Relaxed structures: P-3m1 Ta2C(0001) on R-3m CsICl2(01-12)

4 cells of Ta2C(0001) on 1 of CsICl2(01-12), with [1-100] along [01-1-1]; the film is strained by +1.3% and +0.5% in the plane and −0.5% along its normal. The learned potential PET-MAD placed the film on the substrate, for up to three pairs of terminations. DFT then relaxed up to 6 Å on each side of the interface, with the rest of the substrate held and the rest of the film rigid, and the same atoms of each slab alone.

The interface (12 C, 10 Cl, 5 Cs, 5 I and 24 Ta atoms), relaxed in r2SCAN+rVV10:
56
Lattice="5.4435 0 0 0 6.2363 0 0 0 48" pbc="T T F"
Cl 1.218 3.114 6.862
I 4.774 3.12 8.528
Cs 2.05 0.005 8.696
Cl 2.854 3.122 10.279
Cl 4.806 0.005 10.991
I 2.892 0 12.692
Cs 0.171 3.118 12.692
Cl 0.978 0 14.38
Cl 2.935 3.118 15.055
Cs 3.743 0 16.742
I 1.021 3.118 16.742
Cl 4.551 3.118 18.43
Cl 1.063 0 19.105
I 4.593 0 20.793
Cs 1.871 3.118 20.793
Cl 2.68 0.007 22.497
Cl 5.224 3.086 23.581
Cs 5.443 6.213 24.468
I 2.7 2.018 26.58
Cl 5.391 3.947 27.087
Ta 4.467 2.213 28.842
Ta 1.758 3.79 28.839
Ta 1.744 0.661 28.886
Ta 4.45 5.392 28.897
C 3.541 0.685 30.107
C 0.856 2.239 30.067
C 3.589 3.783 30.066
C 0.838 5.343 30.076
Ta 5.374 0.682 31.295
Ta 2.662 2.234 31.307
Ta 5.385 3.792 31.3
Ta 2.651 5.34 31.294
Ta 1.742 0.676 33.745
Ta 4.463 2.235 33.745
Ta 1.742 3.794 33.745
Ta 4.463 5.353 33.745
C 3.555 0.677 34.987
C 0.834 2.236 34.987
C 3.555 3.795 34.987
C 0.834 5.355 34.987
Ta 5.369 0.677 36.228
Ta 2.647 2.236 36.228
Ta 5.369 3.795 36.228
Ta 2.647 5.354 36.228
Ta 1.733 0.678 38.642
Ta 4.455 2.237 38.642
Ta 1.733 3.796 38.642
Ta 4.455 5.355 38.642
C 3.546 0.678 39.867
C 0.824 2.237 39.867
C 3.546 3.796 39.867
C 0.824 5.356 39.867
Ta 5.363 0.678 41.116
Ta 2.641 2.237 41.116
Ta 5.363 3.796 41.116
Ta 2.641 5.355 41.116

The slab of R-3m CsICl2(01-12) alone (10 Cl, 5 Cs and 5 I atoms), relaxed in r2SCAN+rVV10:
20
Lattice="5.4435 0 0 0 6.2363 0 0 0 33.6" pbc="T T F"
Cl 1.218 3.114 6.923
I 4.774 3.12 8.588
Cs 2.05 0.005 8.756
Cl 2.854 3.122 10.339
Cl 4.806 0.005 11.051
I 2.892 0 12.752
Cs 0.171 3.118 12.752
Cl 0.978 0 14.44
Cl 2.935 3.118 15.115
Cs 3.743 0 16.803
I 1.021 3.118 16.803
Cl 4.551 3.118 18.491
Cl 1.063 0 19.166
I 4.593 0 20.853
Cs 1.871 3.118 20.853
Cl 2.672 0.001 22.546
Cl 4.641 3.121 23.232
Cs 5.429 0.004 24.831
I 2.708 3.118 24.995
Cl 0.815 3.115 26.638

The strained slab of P-3m1 Ta2C(0001) alone (12 C and 24 Ta atoms), relaxed in r2SCAN+rVV10:
36
Lattice="5.4435 0 0 0 6.2363 0 0 0 25.6" pbc="T T F"
Ta 1.765 0.685 6.666
Ta 4.487 2.244 6.666
Ta 1.765 3.803 6.666
Ta 4.487 5.362 6.666
C 3.577 0.685 7.87
C 0.855 2.244 7.87
C 3.577 3.803 7.869
C 0.855 5.362 7.869
Ta 5.387 0.685 9.109
Ta 2.665 2.244 9.109
Ta 5.387 3.803 9.109
Ta 2.665 5.362 9.109
Ta 1.754 0.685 11.559
Ta 4.476 2.244 11.559
Ta 1.754 3.803 11.559
Ta 4.476 5.362 11.559
C 3.568 0.686 12.801
C 0.846 2.245 12.801
C 3.568 3.804 12.801
C 0.846 5.363 12.801
Ta 5.382 0.685 14.042
Ta 2.66 2.244 14.042
Ta 5.382 3.804 14.042
Ta 2.66 5.362 14.042
Ta 1.745 0.686 16.456
Ta 4.467 2.245 16.456
Ta 1.745 3.804 16.456
Ta 4.467 5.363 16.456
C 3.559 0.687 17.681
C 0.837 2.246 17.681
C 3.559 3.805 17.681
C 0.837 5.364 17.681
Ta 5.375 0.686 18.93
Ta 2.654 2.245 18.93
Ta 5.375 3.804 18.93
Ta 2.654 5.363 18.93
